Relaxed crystal structures

MgTa2O6 (P42/mnm), relaxed in r2SCANh:
{"group": "P4_2/mnm", "cell": {"a": 4.712, "c": 9.176}, "sites": [["Mg", "2a", 0, 0, 0], ["Ta", "4e", 0, 0, 0.3321], ["O", "4f", 0.3108, 0.3108, 0], ["O", "8j", 0.2977, 0.2977, 0.3243]]}

Tl2O3 (Ia-3), no spin, relaxed in r2SCANh:
{"group": "Ia-3", "cell": {"a": 10.546}, "sites": [["Tl", "8b", 0.25, 0.25, 0.25], ["Tl", "24d", 0.967, 0, 0.25], ["O", "48e", 0.3886, 0.1542, 0.3831]]}

LuTaO4 (P2/c), no spin, relaxed in r2SCANh:
{"group": "P2/c", "cell": {"a": 5.049, "b": 5.42, "c": 5.225, "beta": 96.03}, "sites": [["Lu", "2e", 0, 0.7695, 0.25], ["Ta", "2f", 0.5, 0.3036, 0.25], ["O", "4g", 0.2677, 0.4325, 0.4999], ["O", "4g", 0.2478, 0.0839, 0.0954]]}
